Relaxed structures from a DFT study of the aqueous cleavage of the Si-Si bond of SiH(GeH3)(SiH3)-SiH3 (a cluster model of SiGe) by HF2⁻; 3 further explicit waters

They can include metastable forms and fragments. Learned potentials proposed many of the starting structures.

The reactants' complex (2 F, 1 Ge, 17 H, 3 O and 3 Si atoms, charge -1, singlet), relaxed in B3LYP-D4 in a continuum of water:
26
pbc="F F F"
Si -1.994 -1.514 1.037
Si 0.076 -1.232 -0.027
Ge 1.78 -0.936 1.629
Si 0.575 -3.122 -1.318
F -1.971 1.772 -2.258
F -2.449 1.811 -0.025
O -0.366 2.312 1.514
O 0.662 2.362 -2.695
O 1.815 2.52 -0.135
H -3.121 -1.458 0.07
H -2.015 -2.852 1.69
H -2.206 -0.489 2.091
H 0.041 -0.035 -0.905
H 2.185 -2.297 2.235
H 3.039 -0.29 1.011
H 1.29 -0.03 2.779
H 0.621 -4.326 -0.447
H -0.453 -3.348 -2.37
H 1.898 -2.979 -1.984
H -1.155 2.083 0.959
H 1.049 2.409 0.484
H -0.262 1.572 2.131
H -0.279 2.138 -2.531
H 1.07 2.4 -1.801
H -2.208 1.784 -1.162
H 2.377 1.747 0.026

The products' complex (2 F, 1 Ge, 17 H, 3 O and 3 Si atoms, charge -1, singlet), relaxed in B3LYP-D4 in a continuum of water:
26
pbc="F F F"
Si -1.299 -0.84 -2.075
Si 0.538 -1.202 -0.657
Ge 1.569 0.643 0.475
Si 1.891 1.361 -3.728
F 1.735 -1.283 -1.924
F -0.784 -1.15 0.736
O -1.873 0.542 4.234
O -0.166 -1.423 3.33
O -2.482 0.879 1.485
H -2.359 -1.864 -1.845
H -1.922 0.485 -1.792
H -0.974 -0.869 -3.528
H 0.844 -2.575 -0.178
H 2.881 1.137 -0.183
H 1.922 0.295 1.944
H 0.624 1.867 0.549
H 3.218 1.145 -3.108
H 0.857 1.534 -2.681
H 1.544 0.223 -4.611
H -2.587 0.118 4.733
H 1.946 2.6 -4.549
H -1.255 -0.193 3.997
H -0.366 -1.365 2.366
H 0.74 -1.084 3.404
H -2.354 0.838 2.457
H -1.886 0.179 1.148

An intermediate (2 F, 1 Ge, 17 H, 3 O and 3 Si atoms, charge -1, singlet), relaxed in B3LYP-D4 in a continuum of water:
26
pbc="F F F"
Si -0.479 0.285 2.577
Si -1.294 1.336 0.653
Ge -0.024 3.473 1.382
Si 0.039 1.292 -1.269
F -2.318 -0.115 0.134
F -0.868 -2.87 -2.621
O 1.532 -2.047 0.176
O 1.817 -2.243 -2.556
O -1.103 -2.409 -0.297
H -0.891 -1.137 2.764
H -0.899 1.019 3.805
H 1.011 0.306 2.548
H -2.537 2.154 0.702
H -0.443 4.048 2.782
H 1.541 3.476 1.5
H -0.271 4.715 0.452
H 1.467 1.144 -0.869
H -0.069 2.579 -2.015
H -0.262 0.204 -2.241
H -1.009 -2.656 -1.596
H 1.761 -2.074 -0.786
H 1.824 -1.175 0.484
H 0.885 -2.506 -2.717
H 2.346 -3.003 -2.842
H -1.593 -1.561 -0.144
H -0.167 -2.235 -0.006
